Relaxed structures: I4/mmm TiAl3(112) on F-43m AlSb(110)

6 cells of TiAl3(112) on 6 of AlSb(110), with [1-10] along [1-1-1]; the film is strained by −0.4% and −1.1% in the plane and +0.2% along its normal. The learned potential PET-MAD placed the film on the substrate, for up to three pairs of terminations. DFT then relaxed up to 6 Å on each side of the interface, with the rest of the substrate held and the rest of the film rigid, and the same atoms of each slab alone.

The interface (174 Al, 66 Sb and 36 Ti atoms), relaxed in r2SCAN+rVV10:
276
Lattice="8.7189 6.1652 0 -8.7189 12.3304 0 0 0 50.4" pbc="T T F"
Sb 2.175 1.735 7.296
Sb -2.184 7.9 7.296
Sb 2.175 7.9 7.296
Sb 6.535 7.9 7.296
Sb -2.184 14.065 7.296
Sb 2.175 14.065 7.296
Al -0.007 0.486 8.106
Al -4.366 6.652 8.106
Al -0.007 6.652 8.106
Al 4.353 6.652 8.106
Al -4.366 12.817 8.106
Al -0.007 12.817 8.106
Al 2.182 3.056 9.624
Al -2.177 9.221 9.624
Al 2.182 9.221 9.624
Al 6.542 9.221 9.624
Al -2.177 15.386 9.624
Al 2.182 15.386 9.624
Sb 0.002 4.606 9.763
Sb 4.361 4.606 9.763
Sb -4.357 10.772 9.763
Sb 0.002 10.772 9.763
Sb 4.361 10.772 9.763
Sb 0.002 16.937 9.763
Al -0.001 0.02 11.922
Sb 2.181 1.571 11.877
Al -4.36 6.186 11.922
Al -0.001 6.186 11.922
Al 4.359 6.186 11.922
Sb -2.178 7.736 11.877
Sb 2.181 7.736 11.877
Sb 6.541 7.736 11.877
Al -4.36 12.351 11.922
Al -0.001 12.351 11.922
Sb -2.178 13.901 11.877
Sb 2.181 13.901 11.877
Al -2.18 3.083 14.079
Al 2.18 3.083 14.079
Sb 0 4.624 14.079
Sb 4.359 4.624 14.079
Al -6.539 9.248 14.079
Al -2.18 9.248 14.079
Al 2.18 9.248 14.079
Sb -4.359 10.789 14.079
Sb 0 10.789 14.079
Sb 4.359 10.789 14.079
Al -2.18 15.413 14.079
Sb 0 16.954 14.079
Al 0 0 16.259
Sb 2.18 1.541 16.259
Al -4.359 6.165 16.259
Al 0 6.165 16.259
Al 4.359 6.165 16.259
Sb -2.18 7.707 16.259
Sb 2.18 7.707 16.259
Sb 6.539 7.706 16.259
Al -4.359 12.33 16.259
Al 0 12.33 16.259
Sb -2.18 13.872 16.259
Sb 2.18 13.872 16.259
Al -2.18 3.083 18.439
Al 2.18 3.083 18.439
Sb 0 4.624 18.439
Sb 4.359 4.624 18.439
Al -6.539 9.248 18.439
Al -2.18 9.248 18.439
Al 2.18 9.248 18.439
Sb -4.359 10.789 18.439
Sb 0 10.789 18.439
Sb 4.359 10.789 18.439
Al -2.18 15.413 18.439
Sb 0 16.954 18.439
Al 0 0 20.618
Sb 2.18 1.541 20.618
Al -4.359 6.165 20.618
Al 0 6.165 20.618
Al 4.359 6.165 20.618
Sb -2.18 7.707 20.618
Sb 2.18 7.707 20.618
Sb 6.539 7.706 20.618
Al -4.359 12.33 20.618
Al 0 12.33 20.618
Sb -2.18 13.872 20.618
Sb 2.18 13.872 20.618
Al -2.18 3.083 22.798
Al 2.18 3.083 22.798
Sb 0 4.624 22.798
Sb 4.359 4.624 22.798
Al -6.539 9.248 22.798
Al -2.18 9.248 22.798
Al 2.18 9.248 22.798
Sb -4.359 10.789 22.798
Sb 0 10.789 22.798
Sb 4.359 10.789 22.798
Al -2.18 15.413 22.798
Sb 0 16.954 22.798
Al 0.012 0.027 24.94
Sb -2.178 7.677 24.93
Sb -2.213 13.799 24.9
Al 0.005 6.133 25.009
Al 4.321 6.142 24.996
Al -4.366 6.185 24.96
Sb 2.165 7.699 24.966
Sb 6.519 7.672 24.968
Al -4.398 12.272 25.013
Al 0.025 12.357 24.955
Sb -6.532 13.863 24.968
Sb 2.194 13.913 25.008
Al -2.155 15.448 26.942
Al -2.22 9.289 27.029
Al -2.202 3.118 27.081
Al 2.196 9.325 27.068
Sb -0.04 10.776 27.079
Sb 4.371 10.82 27.134
Sb 0.006 16.949 27.069
Al 2.128 2.958 27.214
Sb 4.306 4.517 27.151
Sb 0.02 4.573 27.206
Al 2.184 15.401 27.244
Sb -4.371 10.839 27.281
Sb -2.029 7.756 29.157
Sb 2.217 7.76 29.205
Sb -1.97 14.172 29.236
Al 4.264 5.991 29.341
Sb 6.346 7.715 29.251
Sb 2.22 13.584 29.284
Al -4.109 6.025 29.436
Al 0.079 6.047 29.446
Al -0.11 12.09 29.377
Sb -6.808 13.581 29.35
Al -4.165 12.46 29.456
Al -0.522 17.928 29.479
Al -0.636 10.225 31.494
Al 2.225 5.936 31.593
Ti 4.333 7.657 31.574
Al 1.846 8.995 31.645
Al 6.577 9.191 31.564
Al 4.025 10.463 31.622
Al -3.53 14.234 31.636
Ti -1.411 15.893 31.643
Al 2.495 3.255 31.669
Al 4.809 4.771 31.665
Al -2.465 5.798 31.708
Ti -2.862 8.707 31.67
Al -5.352 9.948 31.685
Al -3.227 11.416 31.736
Ti 1.457 11.842 31.664
Al 1.139 14.581 31.706
Al 0.897 17.225 31.685
Al 0.362 1.782 31.774
Ti 0.005 4.572 31.78
Al 6.914 6.267 31.789
Al -4.988 7.106 31.774
Al -0.386 7.379 31.793
Ti -5.761 12.791 31.76
Al -0.982 13.062 31.816
Ti -0.053 0.092 33.901
Ti 4.275 3.16 33.876
Al 3.932 5.994 33.923
Ti 1.384 7.271 33.885
Al 6.092 7.564 33.946
Al 3.562 8.793 33.934
Ti 5.727 10.351 33.934
Ti -1.513 11.392 33.926
Al 3.199 11.632 33.948
Al 2.101 1.635 33.976
Al -0.455 2.931 34.019
Al 1.737 4.459 33.993
Al 6.492 4.673 33.993
Al -0.805 5.729 34.019
Al -3.329 7.02 33.985
Al -1.167 8.598 33.975
Al -3.7 9.841 33.98
Al 0.997 10.111 33.96
Al -6.222 11.123 33.997
Al -4.061 12.662 33.981
Al 0.688 12.904 34.009
Al -1.898 14.239 33.972
Ti 2.825 14.483 33.963
Al 0.285 15.761 33.988
Ti 1.28 2.806 36.247
Al -1.26 4.093 36.249
Al 3.459 4.345 36.245
Al 0.918 5.633 36.25
Ti 5.639 5.889 36.247
Ti -1.626 6.916 36.247
Al 3.099 7.175 36.249
Al 7.818 7.427 36.245
Al -4.166 8.203 36.249
Al 0.553 8.455 36.245
Al 5.277 8.715 36.25
Al -1.989 9.743 36.25
Ti 2.733 9.999 36.247
Ti -4.533 11.026 36.247
Al 0.193 11.285 36.249
Al 4.912 11.537 36.245
Al -7.073 12.313 36.249
Al -2.353 12.565 36.245
Al 2.371 12.825 36.25
Al -4.895 13.853 36.25
Ti -0.173 14.109 36.247
Al -2.713 15.396 36.249
Al 2.006 15.648 36.245
Al -0.535 16.936 36.25
Al 0.816 1.152 38.536
Al 2.998 2.695 38.536
Al 0.451 3.975 38.532
Al 5.176 4.235 38.536
Al -2.09 5.263 38.536
Ti 2.631 5.519 38.534
Al 7.357 5.778 38.536
Al 0.092 6.805 38.536
Al 4.811 7.057 38.532
Al -2.455 8.085 38.532
Al 2.269 8.345 38.536
Ti 6.991 8.601 38.534
Al -4.996 9.373 38.536
Ti -0.275 9.629 38.534
Al 4.451 9.888 38.536
Al -2.815 10.915 38.536
Al 1.904 11.167 38.532
Al -5.361 12.195 38.532
Al -0.637 12.455 38.536
Ti 4.085 12.711 38.534
Ti -3.181 13.739 38.534
Al 1.545 13.998 38.536
Al -1.002 15.277 38.532
Ti 1.178 16.821 38.534
Al -0.019 2.33 40.82
Al 2.159 3.871 40.82
Ti -0.388 5.163 40.844
Al 4.34 5.412 40.82
Al -2.926 6.44 40.82
Al 1.809 6.678 40.781
Al 6.519 6.954 40.82
Al -0.747 7.981 40.82
Ti 3.971 8.246 40.844
Ti -3.295 9.274 40.844
Al 1.434 9.522 40.82
Al 6.169 9.761 40.781
Al -5.832 10.55 40.82
Al -1.097 10.788 40.781
Al 3.613 11.064 40.82
Al -3.653 12.091 40.82
Ti 1.065 12.356 40.844
Ti -6.201 13.384 40.844
Al -1.472 13.633 40.82
Al 3.262 13.871 40.781
Al -4.003 14.898 40.781
Al 0.706 15.174 40.82
Ti -1.842 16.466 40.844
Al 0.356 17.981 40.781
Ti 3.883 3.741 43.037
Ti 8.243 6.824 43.037
Ti 0.977 7.851 43.037
Ti 5.336 10.934 43.037
Ti -1.929 11.961 43.037
Ti 2.43 15.044 43.037
Al 1.6 2.349 43.149
Al -0.903 3.518 43.097
Al 1.332 5.098 43.099
Al 5.959 5.432 43.149
Al -1.306 6.46 43.149
Al 3.457 6.601 43.097
Al -3.809 7.629 43.097
Al 5.691 8.181 43.099
Al -1.575 9.209 43.099
Al 3.053 9.542 43.149
Al -4.213 10.57 43.149
Al 0.55 10.711 43.097
Al -6.715 11.739 43.097
Al 2.785 12.291 43.099
Al -4.481 13.319 43.099
Al 0.147 13.652 43.149
Al -2.356 14.821 43.097
Al -0.121 16.401 43.099

The strained slab of I4/mmm TiAl3(112) alone (108 Al and 36 Ti atoms), relaxed in r2SCAN+rVV10:
144
Lattice="8.7189 6.1652 0 -8.7189 12.3304 0 0 0 25.6" pbc="T T F"
Al 2.281 5.973 6.985
Al 6.639 9.057 6.984
Al -0.627 10.085 6.984
Al 3.734 13.165 6.985
Al -3.532 14.193 6.985
Al 0.827 17.276 6.985
Al 0.425 1.727 7.086
Al 2.543 3.224 7.085
Al 4.785 4.809 7.085
Al -2.481 5.836 7.085
Al 6.902 6.307 7.085
Al -0.364 7.335 7.086
Al 1.878 8.92 7.086
Al -5.387 9.947 7.086
Al 3.996 10.416 7.085
Al -3.27 11.444 7.085
Al -1.028 13.029 7.085
Al 1.089 14.527 7.085
Ti 0.007 4.565 7.162
Ti 4.366 7.647 7.162
Ti -2.899 8.675 7.162
Ti 1.46 11.757 7.162
Ti -5.806 12.785 7.162
Ti -1.446 15.868 7.162
Ti 4.283 3.141 9.326
Ti 8.643 6.224 9.326
Ti 1.377 7.252 9.326
Ti 5.736 10.334 9.326
Ti -1.53 11.362 9.327
Ti 2.83 14.444 9.326
Al 2.088 1.622 9.398
Al -0.442 2.895 9.363
Al 1.73 4.431 9.363
Al 6.447 4.705 9.398
Al -0.819 5.733 9.398
Al 3.918 5.978 9.363
Al -3.348 7.005 9.363
Al 6.09 7.514 9.363
Al -1.176 8.541 9.363
Al 3.541 8.815 9.398
Al -3.725 9.843 9.398
Al 1.011 10.088 9.363
Al -6.254 11.115 9.363
Al 3.183 11.623 9.363
Al -4.082 12.651 9.363
Al 0.635 12.925 9.398
Al -1.895 14.198 9.363
Al 0.277 15.734 9.363
Ti 1.268 2.781 11.656
Al -1.272 4.068 11.658
Al 3.448 4.32 11.654
Al 0.906 5.608 11.659
Ti 5.628 5.864 11.656
Ti -1.638 6.891 11.656
Al 3.088 7.15 11.658
Al 7.807 7.402 11.654
Al -4.178 8.178 11.658
Al 0.541 8.43 11.654
Al 5.266 8.69 11.659
Al -2 9.718 11.659
Ti 2.722 9.974 11.656
Ti -4.544 11.001 11.656
Al 0.182 11.261 11.658
Al 4.901 11.513 11.654
Al -7.084 12.288 11.658
Al -2.365 12.54 11.654
Al 2.359 12.8 11.659
Al -4.906 13.828 11.659
Ti -0.185 14.084 11.656
Al -2.725 15.371 11.658
Al 1.995 15.623 11.654
Al -0.547 16.911 11.659
Al 0.805 1.127 13.945
Al 2.986 2.67 13.945
Al 0.44 3.95 13.941
Al 5.164 4.21 13.945
Al -2.102 5.238 13.945
Ti 2.62 5.494 13.943
Al 7.346 5.753 13.945
Al 0.08 6.78 13.945
Al 4.799 7.032 13.941
Al -2.466 8.06 13.941
Al 2.258 8.32 13.945
Ti 6.98 8.576 13.943
Al -5.008 9.348 13.945
Ti -0.286 9.604 13.943
Al 4.439 9.863 13.945
Al -2.826 10.89 13.945
Al 1.893 11.143 13.941
Al -5.373 12.17 13.941
Al -0.649 12.43 13.945
Ti 4.073 12.686 13.943
Ti -3.192 13.714 13.943
Al 1.533 13.973 13.945
Al -1.013 15.253 13.941
Ti 1.167 16.796 13.943
Al -0.031 2.305 16.229
Al 2.148 3.846 16.229
Al 4.329 5.387 16.229
Al -2.937 6.415 16.229
Al 1.798 6.653 16.19
Al 6.508 6.929 16.229
Al -0.758 7.956 16.229
Al 1.422 9.498 16.229
Al 6.157 9.736 16.19
Al -5.843 10.525 16.229
Al -1.108 10.763 16.19
Al 3.601 11.039 16.229
Al -3.664 12.067 16.229
Al -1.484 13.608 16.229
Al 3.251 13.846 16.19
Al -4.015 14.873 16.19
Al 0.695 15.149 16.229
Al 0.345 17.956 16.19
Ti -0.4 5.139 16.253
Ti 3.96 8.221 16.253
Ti -3.306 9.249 16.253
Ti 1.053 12.331 16.253
Ti -6.212 13.359 16.253
Ti -1.853 16.442 16.253
Ti 3.872 3.716 18.446
Ti 8.231 6.799 18.446
Ti 0.966 7.826 18.446
Ti 5.325 10.909 18.446
Ti -1.941 11.936 18.446
Ti 2.419 15.019 18.446
Al -0.914 3.494 18.506
Al 1.32 5.074 18.508
Al 3.445 6.576 18.506
Al -3.82 7.604 18.506
Al 5.68 8.156 18.508
Al -1.586 9.184 18.508
Al 0.539 10.686 18.506
Al -6.727 11.714 18.506
Al 2.773 12.266 18.508
Al -4.492 13.294 18.508
Al -2.367 14.796 18.506
Al -0.133 16.376 18.508
Al 1.589 2.325 18.558
Al 5.948 5.407 18.558
Al -1.318 6.435 18.558
Al 3.042 9.517 18.558
Al -4.224 10.545 18.558
Al 0.135 13.627 18.558
